Relaxed surfaces of WNi8Mn4Hg8 (P4/m)

Miller indices refer to the conventional cell with roughly a = 11.0 Å, c = 3.0 Å. A slab's termination, or an adsorbate's site, needn't be the most stable one. Unless it was free, the lattice is the bulk crystal's, which may come from another functional.

A (100) slab (8 Hg, 4 Mn, 8 Ni and 1 W atoms, net moment 16.5 μB), relaxed in r2SCAN:
21
Lattice="3.0448 0 0 0 10.8747 0 0 0 23.9284" pbc="T T F"
Hg 1.522 9.572 7.311
Hg 1.522 2.801 8.045
Ni 0 0.679 8.064
Hg 1.522 7.124 9.061
Ni 0 9.277 9.653
Mn 1.522 0.367 9.945
Ni 0 2.326 10.347
Hg 1.522 4.563 10.483
Ni 0 6.701 11.266
Mn 1.522 8.74 11.6
W 0 0 11.964
Mn 1.522 2.134 12.329
Ni 0 4.173 12.662
Hg 1.522 6.311 13.445
Ni 0 8.548 13.581
Mn 1.522 10.507 13.983
Ni 0 1.598 14.275
Hg 1.522 3.751 14.868
Hg 1.522 8.074 15.884
Ni 0 10.196 15.864
Hg 1.522 1.303 16.617

A (221) slab (40 Hg, 20 Mn, 40 Ni and 5 W atoms, net moment 83.1 μB), relaxed in r2SCAN with the first 37 atoms held:
105
Lattice="12.4637 0 0 2.9753 12.1033 0 0 0 26.1423" pbc="T T F"
Ni 11.523 5.517 11.013
Ni 4.401 6.54 10.959
Mn 9.075 4.893 11.125
Hg 3.968 3.915 11.348
Ni 6.62 4.516 11.353
Hg 11.252 2.852 11.485
Hg 5.992 1.872 11.611
Ni 8.6 2.418 11.562
Hg 11.497 11.838 12.144
Ni 8.889 11.292 12.194
Hg 6.237 10.859 12.271
Ni 10.869 9.194 12.402
Hg 13.521 9.796 12.407
Mn 8.414 8.817 12.63
Ni 5.966 8.194 12.742
Ni 13.088 7.171 12.797
Hg 3.248 7.977 12.884
Mn 10.571 6.747 12.963
W 8.001 6.272 13.071
Mn 5.431 5.797 13.179
Hg 12.753 4.567 13.258
Ni 2.914 5.374 13.346
Ni 10.035 4.351 13.4
Mn 7.588 3.727 13.512
Hg 2.48 2.749 13.735
Ni 5.133 3.35 13.74
Ni 7.112 1.252 13.949
Hg 9.765 1.686 13.872
Hg 4.504 0.706 13.998
Hg 10.009 10.672 14.531
Ni 7.401 10.126 14.581
Hg 4.749 9.692 14.658
Ni 9.381 8.028 14.789
Hg 12.033 8.629 14.794
Mn 6.926 7.651 15.017
Ni 4.479 7.027 15.129
Ni 11.6 6.004 15.184
Hg 6.28 0.85 7.282
Hg 11.117 1.8 7.691
Hg 6.504 9.987 7.656
Hg 3.685 10.464 7.728
Mn 11.533 11.34 8.009
Hg 12.411 4.323 8.071
Ni 9.1 10.484 8.13
Hg 3.247 6.994 8.341
Mn 13.55 9.073 8.326
Mn 8.42 8.038 8.414
W 10.995 8.712 8.377
Ni 13.937 11.518 8.575
Mn 10.513 6.147 8.783
Ni 13.008 6.742 8.817
Ni 5.927 7.611 8.767
Hg 5.524 5.049 8.874
Ni 8.109 5.634 9.03
Hg 7.56 2.926 9.059
Ni 10.025 3.65 9.327
Ni 9.604 1.042 9.727
Hg 7.61 11.99 9.785
Ni 7.332 0.333 9.899
Ni 12.36 10.504 10.092
Ni 14.793 10.031 10.173
Ni 7.456 9.321 10.336
Mn 9.901 9.971 10.308
Hg 4.719 9.19 10.483
Ni 2.022 7.795 10.593
Mn 12.015 7.982 10.611
Hg 12.255 0.352 10.728
Hg 2.378 1.543 10.743
Hg 1.639 5.223 10.662
W 9.485 7.445 10.701
Mn 6.924 6.934 10.83
Mn 9.078 5.611 15.312
Hg 0.771 0.089 15.414
W 6.517 5.099 15.441
Hg 13.624 11.001 15.4
Mn 3.986 4.562 15.531
Ni 1.516 4.75 15.549
Hg 1.899 7.321 15.48
Hg 11.282 3.355 15.659
Mn 6.101 2.573 15.834
Ni 8.545 3.223 15.806
Ni 1.209 2.513 15.97
Ni 3.641 2.04 16.051
Ni 5.694 0.108 16.243
Hg 8.392 0.554 16.357
Ni 6.397 11.502 16.415
Ni 5.977 8.895 16.816
Ni 7.892 6.91 17.112
Hg 8.442 9.619 17.083
Ni 2.994 5.802 17.325
Hg 10.478 7.495 17.268
Ni 10.074 4.933 17.375
Mn 5.489 6.397 17.359
Ni 2.064 1.027 17.567
Mn 7.581 4.506 17.728
Mn 2.451 3.471 17.816
W 5.007 3.832 17.765
Hg 12.754 5.55 17.801
Ni 6.901 2.06 18.012
Mn 4.469 1.204 18.133
Hg 3.59 8.221 18.071
Hg 12.316 2.08 18.414
Hg 9.498 2.558 18.486
Hg 4.884 10.744 18.452
Hg 9.722 11.695 18.86

A (231) slab (40 Hg, 20 Mn, 40 Ni and 5 W atoms, net moment 82.3 μB), relaxed in r2SCAN:
105
Lattice="12.4637 0 0 4.463 13.4826 0 0 0 23.5932" pbc="T T F"
Hg 9.153 2.716 7.062
Hg 4.133 7.58 7.089
Hg 9.978 9.538 7.092
Hg 7.218 10.405 7.144
Hg 3.619 1.878 7.334
Hg 11.791 6.068 7.312
Hg 10.547 13.344 7.251
Hg 1.691 4.197 7.524
Mn 12.523 11.098 7.517
Mn 5.314 12.583 7.539
Ni 8.707 0.032 7.622
Mn 11.179 0.942 7.594
Ni 12.308 8.586 7.739
Ni 4.582 10.148 7.689
W 15.116 11.88 7.691
Ni 1.029 1.637 7.812
Mn 14.615 9.349 7.816
Ni 11.608 3.404 7.851
Ni 7.917 12.833 7.905
Ni 14.209 6.875 8.095
Hg 6.018 8.793 9.436
Ni 4.855 0.774 9.526
Hg 7.662 1.616 9.488
Hg 5.48 3.418 9.529
Hg 3.522 5.602 9.506
Ni 11.455 9.952 9.485
Mn 2.364 0.563 9.636
Hg 9.4 11.519 9.602
Ni 6.329 11.582 9.591
Ni 11.925 12.376 9.576
W 12.301 0.073 9.726
Ni 10.363 2.059 9.718
Ni 13.787 10.651 9.732
Ni 2.834 3.003 9.796
Hg 10.549 4.895 9.788
Ni 3.352 8.334 9.752
Mn 3.846 10.967 9.822
Mn 14.291 13.086 9.78
Mn 12.765 2.777 9.873
Ni 13.326 5.301 9.984
Hg 9.775 7.862 10.129
Hg 13.132 8.064 10.145
Hg 7.771 10.224 11.445
Ni 7.914 12.947 11.536
Hg 7.221 5.236 11.575
Hg 4.97 7.123 11.595
Ni 8.789 0.636 11.748
Mn 4.107 1.927 11.694
Hg 10.618 13.377 11.749
W 1.488 1.57 11.797
Ni 6.65 2.504 11.845
Hg 9.284 3.246 11.844
Mn 1.984 4.164 11.829
Ni 4.495 4.439 11.787
Ni 2.348 6.675 11.774
Ni 5.091 9.948 11.819
Ni 15.407 12.185 11.807
Mn 5.455 12.459 11.764
Mn 11.332 1.214 11.9
Hg 14.932 9.5 11.998
Hg 12.681 11.387 12.018
Ni 11.988 3.677 12.057
Hg 12.131 6.4 12.149
Hg 6.77 8.56 13.448
Hg 10.127 8.761 13.464
Ni 6.576 11.322 13.609
Mn 2.674 0.364 13.72
Ni 0.142 0.137 13.798
Mn 5.611 3.537 13.814
Mn 3.592 5.656 13.771
Ni 4.087 8.29 13.841
Hg 9.353 11.728 13.805
Ni 5.076 1.082 13.875
W 3.138 3.067 13.867
Ni 6.115 5.972 13.861
Mn 13.075 2.578 13.958
Ni 7.977 4.247 14.018
Ni 13.573 5.041 14.002
Hg 10.501 5.104 13.991
Hg 7.777 1.525 14.105
Ni 10.584 2.366 14.068
Ni 8.447 6.671 14.108
Hg 3.916 11.021 14.087
Hg 14.422 13.206 14.064
Hg 13.884 7.83 14.158
Ni 5.693 9.749 15.498
Ni 11.985 3.791 15.688
Ni 8.294 13.219 15.742
Ni 1.946 1.504 15.782
Mn 5.287 7.274 15.777
W 4.786 4.744 15.902
Ni 2.856 6.475 15.904
Ni 7.594 8.037 15.854
Mn 4.26 2.199 15.999
Ni 6.732 3.109 15.972
Mn 2.124 4.04 16.054
Mn 7.379 5.526 16.076
Hg 5.747 12.426 16.069
Hg 11.82 1.263 16.259
Hg 9.355 3.279 16.342
Hg 8.111 10.555 16.282
Hg 12.684 6.219 16.449
Hg 6.286 0.425 16.531
Hg 9.924 7.085 16.501
Hg 3.305 9.044 16.504

A (131) slab (40 Hg, 20 Mn, 40 Ni and 5 W atoms, net moment 82.4 μB), relaxed in r2SCAN:
105
Lattice="11.293 0 0 2.4628 13.9869 0 0 0 26.0355" pbc="T T F"
Hg 9.041 6.655 7.333
Hg 11.78 9.792 7.469
Hg 8.863 1.866 8.081
Mn 11.293 4.717 8.136
Ni 11.527 7.206 8.19
Hg 13.595 13.545 8.167
Mn 2.558 8.219 8.428
Ni 11.432 2.242 8.506
Mn 2.405 3.061 8.511
W 2.468 5.626 8.48
Hg 4.643 1.473 8.644
Ni 2.678 10.792 8.558
Hg 5.02 11.892 8.628
Mn 4.943 6.649 8.831
Ni 4.667 4.163 9.004
Ni 4.704 9.18 9.028
Ni 2.023 0.651 9.137
Hg 7.176 9.969 9.111
Hg 7.368 4.654 9.192
Ni 7.334 7.355 9.446
Hg 9.728 8.687 9.522
Ni 9.829 3.549 9.847
Ni 9.832 5.959 9.806
Hg 12.161 11.754 10.144
Ni 0.956 3.911 10.286
Mn 12.242 6.457 10.337
Ni 12.298 8.975 10.254
W 3.302 7.417 10.739
Ni 3.422 12.642 10.723
Ni 2.967 2.214 10.832
Mn 3.253 4.787 10.826
Mn 3.255 10.063 10.768
Hg 11.472 1.455 10.911
Hg 5.978 13.527 10.924
Ni 5.551 5.799 11.086
Mn 5.716 8.316 11.139
Hg 5.638 3.013 11.206
Ni 5.596 10.848 11.263
Hg 8.353 1.904 11.487
Ni 8.049 9.098 11.619
Hg 8.148 6.43 11.738
Hg 8.143 11.747 11.655
Ni 10.597 7.531 11.866
Hg 10.551 10.196 12.011
Hg 10.501 4.766 12.161
Ni 1.813 5.808 12.562
Mn 1.659 8.348 12.572
Ni 13.101 10.83 12.625
Hg 12.892 13.513 12.553
Ni 1.707 0.355 12.859
Hg 1.564 3.14 12.899
Mn 4.133 6.6 13.046
W 4.105 9.22 13.018
Mn 4.077 11.839 12.99
Hg 4.183 1.312 13.137
Ni 4.039 4.097 13.177
Ni 6.401 7.609 13.41
Hg 6.611 4.927 13.483
Mn 6.551 10.092 13.464
Ni 6.396 12.631 13.474
Hg 9.001 13.673 13.875
Hg 8.952 8.244 14.025
Ni 8.905 10.909 14.17
Hg 11.354 12.009 14.297
Hg 11.359 6.692 14.38
Ni 11.454 9.342 14.416
Hg 8.687 2.549 14.549
Hg 11.401 1.439 14.829
Ni 2.613 7.591 14.772
Mn 2.494 10.123 14.897
Ni 2.658 12.641 14.949
Hg 5.567 2.997 15.125
Hg 2.231 4.912 15.112
Ni 2.779 2.239 15.203
Mn 4.956 13.653 15.21
Ni 4.788 5.797 15.313
Mn 4.954 8.376 15.267
W 4.907 11.022 15.296
Ni 4.791 0.542 15.75
Mn 7.26 11.982 15.699
Ni 7.204 9.464 15.782
Hg 7.342 6.685 15.891
Ni 7.211 0.903 16.189
Ni 9.67 12.48 16.23
Hg 9.774 9.752 16.514
Ni 12.169 11.085 16.59
Hg 12.134 13.785 16.844
Ni 3.723 3.801 16.899
Hg 12.326 8.47 16.925
Ni 1.079 0.289 17.032
Ni 3.506 9.259 17.008
Mn 3.267 11.79 17.205
Hg 1.103 2.98 17.392
Hg 3.189 6.547 17.407
Mn 3.342 1.391 17.525
Ni 5.608 2.21 17.53
Ni 5.532 7.647 17.477
Mn 5.652 10.221 17.607
W 5.741 12.813 17.555
Ni 7.975 11.233 17.846
Hg 5.907 4.895 17.869
Mn 8.21 13.722 17.9
Hg 8.177 2.587 17.954
Hg 7.722 8.647 18.567
Hg 10.462 11.785 18.702

A (120) slab (24 Hg, 12 Mn, 24 Ni and 3 W atoms, net moment 49.1 μB), relaxed in r2SCAN:
63
Lattice="3.0448 0 0 0 24.3167 0 0 0 33.9816" pbc="T T F"
Hg 1.522 20.295 7.434
Hg 1.522 17.298 7.903
Ni 0 21.755 8.972
Ni 0 19.077 9.44
Ni 0 16.385 9.817
Hg 1.522 23.691 9.85
Mn 1.522 20.719 10.569
Mn 1.522 17.865 11.017
Hg 1.522 14.801 11.223
Ni 0 22.304 11.763
Hg 1.522 5.821 12.243
W 0 19.525 12.269
Ni 0 16.732 12.633
Hg 1.522 2.862 12.655
Hg 1.522 24.266 12.807
Mn 1.522 21.28 13.473
Ni 0 7.231 13.818
Mn 1.522 18.231 13.965
Ni 0 4.456 14.205
Hg 1.522 15.158 14.192
Ni 0 1.51 14.447
Ni 0 22.97 14.611
Hg 1.522 9.147 14.736
Ni 0 19.945 14.987
Mn 1.522 6.078 15.335
Ni 0 16.959 15.563
Mn 1.522 3.125 15.715
Hg 1.522 0.211 16.245
Hg 1.522 21.649 16.437
Ni 0 7.641 16.552
Hg 1.522 18.74 16.886
W 0 4.863 16.991
Hg 1.522 15.303 17.096
Ni 0 2.086 17.429
Hg 1.522 12.394 17.544
Hg 1.522 9.515 17.736
Mn 1.522 6.601 18.267
Ni 0 17.084 18.418
Mn 1.522 3.649 18.647
Ni 0 14.098 18.994
Hg 1.522 0.58 19.245
Ni 0 11.073 19.371
Ni 0 8.217 19.534
Ni 0 5.271 19.777
Hg 1.522 18.885 19.79
Mn 1.522 15.812 20.017
Ni 0 2.496 20.163
Mn 1.522 12.763 20.509
Hg 1.522 9.777 21.175
Hg 1.522 6.864 21.327
Ni 0 17.312 21.349
Hg 1.522 3.905 21.738
W 0 14.519 21.712
Ni 0 11.74 22.218
Hg 1.522 19.243 22.758
Mn 1.522 16.179 22.965
Mn 1.522 13.324 23.412
Hg 1.522 10.352 24.132
Ni 0 17.659 24.164
Ni 0 14.966 24.541
Ni 0 12.288 25.009
Hg 1.522 16.745 26.079
Hg 1.522 13.748 26.548

A (110) slab (16 Hg, 8 Mn, 16 Ni and 2 W atoms, net moment 32.7 μB), relaxed in r2SCAN:
42
Lattice="3.0448 0 0 0 15.3792 0 0 0 31.8254" pbc="T T F"
Hg 1.522 14.62 7.355
Hg 1.522 2.24 7.856
Ni 0 13.151 8.885
Ni 0 0.455 9.367
Hg 1.522 11.205 9.727
Ni 0 3.151 9.773
Mn 1.522 14.189 10.483
Mn 1.522 1.657 10.954
Hg 1.522 4.708 11.226
Ni 0 12.605 11.658
W 0 15.371 12.197
Ni 0 2.776 12.583
Hg 1.522 10.625 12.661
Mn 1.522 13.615 13.393
Mn 1.522 1.273 13.901
Hg 1.522 4.26 14.214
Ni 0 11.924 14.517
Ni 0 14.906 14.911
Hg 1.522 7.027 14.979
Ni 0 2.491 15.549
Hg 1.522 9.894 15.48
Ni 0 5.199 16.277
Hg 1.522 13.175 16.345
Hg 1.522 0.663 16.846
Ni 0 8.163 16.914
Ni 0 11.145 17.309
Hg 1.522 3.429 17.612
Mn 1.522 6.416 17.925
Mn 1.522 9.454 18.432
Ni 0 4.914 19.242
Hg 1.522 12.443 19.164
W 0 7.697 19.629
Ni 0 10.464 20.167
Hg 1.522 2.982 20.6
Mn 1.522 6.033 20.872
Mn 1.522 8.88 21.342
Ni 0 4.538 22.053
Hg 1.522 11.863 22.099
Ni 0 7.234 22.458
Ni 0 9.918 22.94
Hg 1.522 5.449 23.97
Hg 1.522 8.448 24.471

A (111) slab (32 Hg, 16 Mn, 32 Ni and 4 W atoms, net moment 69.8 μB), relaxed in r2SCAN with the first 30 atoms held:
84
Lattice="11.293 0 0 0.8209 11.2631 0 0 0 25.7383" pbc="T T F"
Hg 3.193 7.633 10.857
Hg 5.611 6.081 11.14
Hg 7.845 4.258 11.296
Ni 7.406 10.664 11.259
W 9.651 8.973 11.454
Hg 10.637 2.426 11.612
Ni 0.603 7.282 11.649
Hg 1.578 0.602 11.768
Hg 4.817 10.314 12.051
Mn 7.225 8.372 12.226
Ni 8.169 1.741 12.349
Mn 9.606 6.544 12.423
Ni 11.175 11.113 12.473
Hg 0.716 4.75 12.636
Ni 2.331 9.347 12.706
Ni 4.858 7.836 13.032
Hg 5.652 1.17 13.102
Ni 7.307 6.07 13.266
Mn 8.875 10.639 13.315
Ni 9.492 4.179 13.39
Mn 11.256 8.811 13.513
Hg 2.372 6.869 13.688
Hg 4.79 5.318 13.971
Hg 7.024 3.494 14.127
Ni 6.585 9.901 14.09
W 8.83 8.21 14.285
Hg 9.816 1.663 14.443
Ni 11.075 6.519 14.48
Hg 1.578 11.102 14.599
Hg 3.996 9.55 14.882
Hg 7.534 5.459 6.786
Ni 8.516 9.756 7.105
Hg 7.483 2.661 7.398
Hg 6.304 8.099 7.418
Mn 9.605 0.747 7.743
Hg 3.59 8.36 7.808
Ni 8.792 7.5 8.002
Mn 1.482 10.284 7.96
Ni 7.41 0.261 8.614
Hg 11.2 3.212 8.605
W 10.364 9.552 8.628
Hg 2.271 1.316 8.733
Ni 9.049 5.181 8.867
Ni 1.295 8.109 8.995
Hg 5.588 11.028 9.051
Hg 1.408 5.535 9.396
Mn 7.912 9.186 9.479
Ni 11.132 0.6 9.638
Ni 8.934 2.444 9.612
Mn 10.408 7.187 9.712
Ni 3.145 10.117 9.868
Ni 5.651 8.581 10.245
Hg 6.353 1.965 10.307
Ni 8.055 6.865 10.368
Mn 8.886 0.111 10.535
Ni 10.354 4.868 10.696
Mn 0.782 9.606 10.757
Ni 7.306 1.052 15.042
Mn 6.407 7.577 14.982
Mn 8.775 5.809 15.204
Hg 11.307 3.955 15.432
Ni 10.426 10.318 15.37
Ni 1.537 8.602 15.493
Ni 4.044 7.066 15.87
Mn 8.073 9.996 16.027
Ni 8.726 3.476 16.126
Ni 6.528 5.32 16.101
Hg 4.959 0.385 16.342
Mn 10.569 7.997 16.259
Hg 1.6 6.156 16.688
Ni 5.894 9.074 16.744
Ni 8.611 0.739 16.872
Hg 4.096 4.604 17.005
Hg 6.46 2.709 17.134
Ni 10.25 5.659 17.125
W 8.117 7.631 17.111
Ni 9.689 9.683 17.736
Mn 5.706 6.899 17.779
Hg 3.598 8.823 17.93
Mn 8.056 5.173 17.995
Hg 10.178 3.259 18.34
Hg 0.884 9.084 18.32
Ni 9.965 7.428 18.634
Hg 10.127 0.461 18.952

A (210) slab (24 Hg, 12 Mn, 24 Ni and 3 W atoms, net moment 49.5 μB), relaxed in r2SCAN with the first 43 atoms held:
63
Lattice="3.0448 0 0 0 24.3167 0 0 0 33.7806" pbc="T T F"
W 0 19.453 12.027
Hg 1.522 10.612 12.233
Mn 1.522 17.412 12.624
Ni 0 8.496 12.893
Hg 1.522 24.11 12.912
Ni 0 15.456 13.258
Hg 1.522 6.375 13.429
Ni 0 21.911 13.405
Hg 1.522 13.188 13.539
Mn 1.522 20.05 14.069
Ni 0 11.105 14.433
Ni 0 18.075 14.485
Mn 1.522 9.13 14.849
Hg 1.522 15.992 15.378
Ni 0 7.269 15.512
Hg 1.522 22.805 15.488
Ni 0 13.724 15.66
Hg 1.522 5.07 16.005
Ni 0 20.684 16.024
Mn 1.522 11.768 16.293
Hg 1.522 18.568 16.684
W 0 9.727 16.89
Hg 1.522 0.885 17.097
Mn 1.522 7.685 17.487
Hg 1.522 14.384 17.775
Ni 0 23.086 17.757
Ni 0 5.73 18.121
Ni 0 12.184 18.268
Hg 1.522 20.965 18.293
Hg 1.522 3.461 18.402
Mn 1.522 10.324 18.932
Ni 0 1.378 19.296
Ni 0 8.349 19.348
Mn 1.522 23.72 19.712
Hg 1.522 6.266 20.242
Hg 1.522 13.078 20.351
Ni 0 21.859 20.376
Ni 0 3.997 20.523
Ni 0 10.957 20.887
Hg 1.522 19.66 20.868
Mn 1.522 2.042 21.157
Hg 1.522 8.842 21.547
W 0 0 21.754
Hg 1.522 20.36 7.291
Ni 0 18.423 8.184
Hg 1.522 16.306 8.424
Hg 1.522 23.034 8.815
Ni 0 20.834 9.557
Mn 1.522 18.898 10.031
Ni 0 17.014 10.65
Ni 0 23.276 10.934
Hg 1.522 14.833 11.09
Mn 1.522 21.444 11.458
Mn 1.522 22.326 22.323
Hg 1.522 4.621 22.691
Ni 0 20.494 22.847
Ni 0 2.439 23.131
Mn 1.522 0.555 23.749
Ni 0 22.936 24.223
Hg 1.522 20.736 24.966
Hg 1.522 3.147 25.356
Ni 0 1.03 25.597
Hg 1.522 23.41 26.49

A (121) slab (32 Hg, 16 Mn, 32 Ni and 4 W atoms, net moment 65.9 μB), relaxed in r2SCAN with the first 34 atoms held:
84
Lattice="11.293 0 0 1.6419 12.3551 0 0 0 24.8362" pbc="T T F"
Ni 3.887 1.092 10.535
Hg 10.577 7.165 10.521
Mn 1.687 5.37 10.724
Mn 4.068 3.545 10.951
Ni 1.801 7.894 11.123
Hg 6.476 1.615 11.226
Hg 8.894 0.04 11.306
Ni 3.986 6.025 11.436
Ni 8.962 2.707 11.643
Ni 6.435 4.252 11.613
Hg 1.477 10.584 11.572
Hg 4.269 8.729 11.684
Ni 11.411 0.933 11.82
Hg 6.503 6.918 11.95
Hg 8.921 5.343 12.03
Ni 3.945 11.419 12.133
Mn 11.33 3.413 12.305
Mn 2.418 1.588 12.531
Ni 11.51 5.866 12.721
Hg 6.462 12.148 12.735
W 2.463 4.175 12.918
Ni 4.708 2.484 13.116
Hg 11.398 8.556 13.102
Mn 2.508 6.762 13.305
Mn 4.889 4.937 13.532
Ni 2.622 9.286 13.704
Hg 7.297 3.007 13.807
Hg 9.715 1.432 13.887
Ni 4.807 7.416 14.017
Ni 9.783 4.098 14.223
Ni 7.256 5.643 14.194
Hg 2.298 11.976 14.153
Hg 5.09 10.121 14.265
Ni 0.939 2.325 14.4
Hg 9.328 0.496 7.336
Hg 4.841 9.655 7.446
Hg 10.192 5.755 7.538
Mn 2.499 11.223 7.547
Ni 10.05 3.06 7.84
W 0.749 1.435 7.884
Mn 1.03 4.036 8.189
Ni 4.737 12.184 8.164
Hg 5.735 0.614 8.253
Mn 3.269 2.277 8.39
Ni 1.081 6.528 8.738
Hg 12.034 9.185 8.761
Hg 3.481 7.441 8.921
Ni 3.224 4.724 8.952
Ni 8.06 1.679 9.234
Ni 5.675 3.052 9.209
Hg 8.105 4.245 9.204
Hg 5.665 5.654 9.28
Ni 12.321 11.795 9.34
Ni 3.168 10.062 9.646
Mn 10.527 1.954 9.838
Mn 1.617 0.239 9.988
Ni 10.679 4.415 10.103
Hg 5.789 10.792 10.147
W 1.657 2.791 10.36
Hg 8.5 9.858 13.306
Ni 3.126 0.472 14.621
Mn 0.866 4.775 14.723
Hg 9.512 6.916 14.694
Ni 7.025 8.052 14.672
Mn 3.252 2.9 15.075
Ni 12.192 7.141 15.164
W 3.291 5.417 15.55
Ni 5.541 3.973 15.594
Hg 5.435 1.338 15.817
Mn 3.21 7.922 15.812
Ni 3.181 10.352 16.011
Mn 5.716 6.403 16.083
Ni 1.701 1.201 16.366
Ni 5.353 8.876 16.391
Hg 8.017 4.421 16.487
Ni 10.581 4.982 16.47
Ni 1.549 3.638 16.635
Hg 10.541 2.413 16.805
Hg 12.239 9.16 16.835
Hg 5.211 11.575 17.034
Mn 1.402 6.047 17.28
Hg 7.688 8.383 17.272
Hg 12.79 11.941 17.287
Hg 10.128 7.118 17.893

A (211) slab (32 Hg, 16 Mn, 32 Ni and 4 W atoms, net moment 66.1 μB), relaxed in r2SCAN with the first 32 atoms held:
84
Lattice="11.293 0 0 -1.6419 12.3551 0 0 0 25.0352" pbc="T T F"
Ni 5.679 1.651 10.574
Hg 4.817 4.167 10.739
Hg -0.656 7.708 10.681
Ni 9.492 10.204 10.768
Mn 10.427 0.294 11.02
W 9.651 2.783 11.227
Mn 8.875 5.273 11.434
Hg 3.193 1.399 11.715
Ni 8.169 7.718 11.687
Hg 7.024 10.213 11.773
Ni 2.331 3.916 11.88
Ni 8.128 0.529 11.958
Hg 1.578 6.491 12.048
Mn 7.225 2.877 12.201
Hg -0.105 11.493 12.408
Ni 0.603 1.689 12.531
Ni 6.585 5.269 12.504
Hg 5.652 7.821 12.627
Mn -0.037 4.081 12.834
Hg 5.611 0.467 12.987
Ni 10.354 6.43 13.077
Ni 4.858 3.042 13.155
Hg 3.996 5.559 13.32
Hg 9.816 9.1 13.262
Ni 8.671 11.595 13.348
Mn 9.606 1.685 13.601
W 8.83 4.175 13.808
Mn 8.054 6.665 14.015
Hg 2.372 2.791 14.296
Ni 7.348 9.11 14.268
Hg 6.203 11.605 14.354
Ni 1.51 5.307 14.461
Hg 7.425 4.836 7.464
Hg -0.172 6.067 7.764
Mn 1.8 1.275 7.931
Hg 5.327 2.613 8.132
Ni 0.798 3.56 8.229
Ni -0.821 8.647 8.358
Hg 5.292 10.135 8.481
Mn 9.695 11.177 8.499
W 10.571 1.347 8.707
Hg 1.956 8.267 8.843
Hg 7.935 8.861 8.848
Mn 9.675 3.843 8.895
Ni 8.94 6.37 9.15
Hg 2.515 5.369 9.214
Ni 3.018 2.763 9.432
Ni 7.371 11.503 9.479
Hg 2.454 11.904 9.535
Mn 8.026 1.455 9.61
Ni 0.373 10.211 9.634
Ni 7.384 3.862 9.948
Ni 1.467 0.178 10.027
Hg 6.47 6.493 10.024
Mn 0.757 2.631 10.347
Ni 4.989 11.792 10.427
Ni -0.099 4.993 10.507
Hg 3.637 9.565 11.28
Hg 1.909 9.748 13.755
Ni 7.287 1.965 14.528
Ni 0.558 7.521 14.608
Mn 6.432 4.327 14.689
Hg 0.718 0.465 15.011
Ni 5.721 6.78 15.009
Ni -0.196 3.096 15.087
Mn 10.456 5.504 15.425
Ni 5.173 9.102 15.402
Hg 3.092 7.409 15.5
Ni 4.17 4.195 15.603
Ni 9.468 7.81 15.556
Hg 4.673 1.589 15.822
Ni 9.541 0.588 15.885
Mn 8.806 3.116 16.14
Hg 8.904 10.453 16.188
Hg 3.591 11.046 16.192
W 7.91 5.611 16.328
Mn 7.145 8.136 16.536
Hg 0.254 9.178 16.554
Ni 6.367 10.666 16.677
Ni 6.39 3.399 16.807
Hg 1.861 4.345 16.903
Mn 5.388 5.683 17.105
Hg 7.36 0.891 17.271
Hg -0.237 2.122 17.572

A (101) slab (32 Hg, 16 Mn, 32 Ni and 4 W atoms, net moment 70.6 μB), relaxed in r2SCAN with the first 32 atoms held:
84
Lattice="10.8747 0 0 0 11.293 0 0 0 27.1308" pbc="T T F"
W 0 1.642 11.414
Ni 6.749 0.98 11.6
Hg 1.45 6.476 11.642
Ni 2.332 0.118 11.841
Hg 8 5.682 11.864
Ni 9.293 10.69 12.043
Hg 3.769 4.82 12.105
Mn 10.496 4.068 12.316
Hg 6.281 3.448 12.489
Ni 0.687 8.962 12.527
Mn 2.093 2.418 12.778
Mn 8.782 1.687 12.983
Ni 10.188 6.435 13.234
Hg 4.594 0.656 13.271
Mn 0.379 0.037 13.445
Ni 1.582 4.708 13.718
Hg 7.105 10.577 13.655
Ni 8.543 3.986 13.92
Hg 2.874 9.715 13.897
Hg 9.425 8.921 14.119
Ni 4.125 3.124 14.161
W 0 2.463 14.346
Ni 6.749 1.801 14.532
Hg 1.45 7.297 14.574
Ni 2.332 0.939 14.773
Hg 8 6.503 14.796
Ni 9.293 0.218 14.975
Hg 3.769 5.641 15.037
Mn 10.496 4.889 15.248
Hg 6.281 4.269 15.422
Ni 0.687 9.783 15.459
Mn 2.093 3.238 15.71
Ni 2.116 1.008 7.482
Ni 9.634 2.671 7.552
Ni 8.646 0.461 7.787
Ni 10.478 4.953 7.93
Ni 1.205 3.116 8.107
Hg 9.497 7.392 8.061
W 10.844 0.876 8.507
Hg 8.007 4.655 8.639
Ni 1.408 10.266 8.571
Hg 1.861 5.908 8.706
Hg 3.736 3.481 8.756
Ni 9.817 9.887 8.861
Hg 7.229 10.019 9.397
Hg 6.301 2.538 9.488
Mn 10.345 3.351 9.679
Ni 0.589 8.111 9.661
Mn 2.214 1.447 9.873
Mn 8.701 0.928 10.137
Ni 10.165 5.708 10.302
Hg 4.729 11.046 10.324
Hg 2.826 8.986 10.582
Ni 1.655 3.814 10.733
Mn 0.377 10.489 10.683
Ni 8.454 3.185 11.108
Hg 9.255 8.211 11.132
Ni 4.132 2.274 11.233
Mn 8.763 2.507 15.893
Hg 4.615 1.429 16.192
Ni 10.209 7.275 16.186
Mn 0.366 0.868 16.316
Hg 7.126 0.069 16.591
Ni 1.602 5.537 16.668
Hg 2.966 10.449 16.798
Ni 8.55 4.814 16.866
Ni 4.135 3.89 17.097
Hg 9.421 9.702 17.242
W -0.001 3.289 17.296
Ni 6.734 2.64 17.434
Ni 2.328 1.727 17.657
Hg 1.396 8.105 17.688
Ni 9.299 1.018 17.855
Hg 8.087 7.278 17.891
Mn 10.527 5.709 18.12
Hg 3.713 6.37 18.15
Ni 0.75 10.691 18.154
Hg 6.282 5.08 18.397
Mn 2.125 3.983 18.577
Mn 8.765 3.298 18.764
Mn 0.348 1.611 19.212
Hg 4.573 2.253 19.182
Hg 7.28 1.03 19.591
Hg 2.641 0.033 19.875
